Relaxed structures: R-3m PtTe(0001) on Cmce Ga(001)

4 cells of PtTe(0001) on 3 of Ga(001), with [11-20] along [010]; the film is strained by −2.4% and −4.5% in the plane and +5.1% along its normal. The learned potential PET-MAD placed the film on the substrate, for up to three pairs of terminations. DFT then relaxed up to 6 Å on each side of the interface, with the rest of the substrate held and the rest of the film rigid, and the same atoms of each slab alone.

The interface (36 Ga, 16 Pt and 16 Te atoms), relaxed in r2SCAN+rVV10:
68
Lattice="-6.5138 3.8449 0 -0.1473 -7.6897 0 0 0 40.32" pbc="T T F"
Ga -0.238 -5.812 7.443
Ga -4.531 -3.145 7.419
Ga -0.139 -3.145 7.419
Ga -2.36 -1.967 7.443
Ga -2.261 0.7 7.419
Ga -4.482 1.877 7.443
Ga -5.689 -4.32 9.44
Ga -1.298 -4.32 9.44
Ga -3.42 -0.475 9.44
Ga -1.27 -6.962 9.976
Ga -3.392 -3.117 9.976
Ga -5.514 0.728 9.976
Ga -6.544 -1.323 11.62
Ga -2.152 -1.323 11.62
Ga -4.274 2.522 11.62
Ga -4.511 -2.522 12.338
Ga -0.119 -2.522 12.338
Ga -2.241 1.323 12.338
Ga -1.254 -4.444 13.824
Ga -3.376 -0.6 13.824
Ga -5.498 3.245 13.824
Ga -3.291 -3.278 14.631
Ga -5.387 0.602 14.573
Ga -1.011 0.587 14.592
Ga -0.15 -5.138 16.094
Ga -2.31 -1.285 16.124
Ga -4.469 2.571 16.203
Ga -2.507 -6.281 16.774
Ga -0.253 -2.493 16.757
Ga -4.655 -2.499 16.888
Ga -1.02 -4.372 18.461
Ga -3.148 -0.473 18.487
Ga -5.404 -4.321 18.841
Ga -5.231 0.797 18.929
Ga -1.055 -6.846 19.021
Ga -3.016 -2.997 19.005
Te -2.325 -6.077 21.607
Te -5.544 -0.245 21.649
Te -2.309 -2.252 21.677
Te -5.589 -4.133 21.765
Pt -1.232 -4.173 23.003
Pt -4.491 -2.201 23.031
Pt -1.178 -0.313 23.009
Pt -4.388 1.596 23.026
Pt -0.192 -6.113 24.559
Pt -3.437 -4.157 24.562
Pt -0.098 -2.256 24.55
Pt -3.357 -0.325 24.582
Te -2.398 -6.092 25.904
Te -5.646 -4.202 25.916
Te -2.287 -2.269 25.905
Te -5.581 -0.367 25.893
Te -1.269 -4.213 28.75
Te -4.526 -2.291 28.75
Te -1.195 -0.368 28.75
Te -4.452 1.554 28.75
Pt -0.22 -6.159 30.105
Pt -3.477 -4.237 30.105
Pt -0.146 -2.314 30.105
Pt -3.403 -0.392 30.105
Pt -2.425 -6.177 31.643
Pt -5.682 -4.255 31.643
Pt -2.352 -2.332 31.643
Pt -5.608 -0.41 31.643
Te -1.304 -4.277 32.997
Te -4.561 -2.355 32.997
Te -1.231 -0.432 32.997
Te -4.488 1.49 32.997

The strained slab of R-3m PtTe(0001) alone (16 Pt and 16 Te atoms), relaxed in r2SCAN+rVV10:
32
Lattice="-6.5138 3.8449 0 -0.1473 -7.6897 0 0 0 25.6" pbc="T T F"
Te -2.392 -6.066 7.156
Te -5.649 -4.144 7.156
Te -2.319 -2.221 7.156
Te -5.576 -0.299 7.156
Pt -1.271 -4.16 8.491
Pt -4.528 -2.238 8.491
Pt -1.197 -0.315 8.491
Pt -4.454 1.607 8.491
Pt -0.219 -6.107 10.036
Pt -3.476 -4.184 10.036
Pt -0.145 -2.262 10.036
Pt -3.402 -0.339 10.036
Te -2.425 -6.127 11.377
Te -5.682 -4.205 11.377
Te -2.351 -2.282 11.377
Te -5.608 -0.36 11.377
Te -1.298 -4.212 14.191
Te -4.555 -2.289 14.191
Te -1.224 -0.367 14.191
Te -4.481 1.556 14.191
Pt -0.249 -6.157 15.546
Pt -3.506 -4.235 15.546
Pt -0.175 -2.313 15.546
Pt -3.432 -0.39 15.546
Pt -2.455 -6.175 17.084
Pt -5.712 -4.253 17.084
Pt -2.381 -2.33 17.084
Pt -5.638 -0.408 17.084
Te -1.334 -4.275 18.437
Te -4.591 -2.353 18.437
Te -1.26 -0.431 18.437
Te -4.517 1.492 18.437
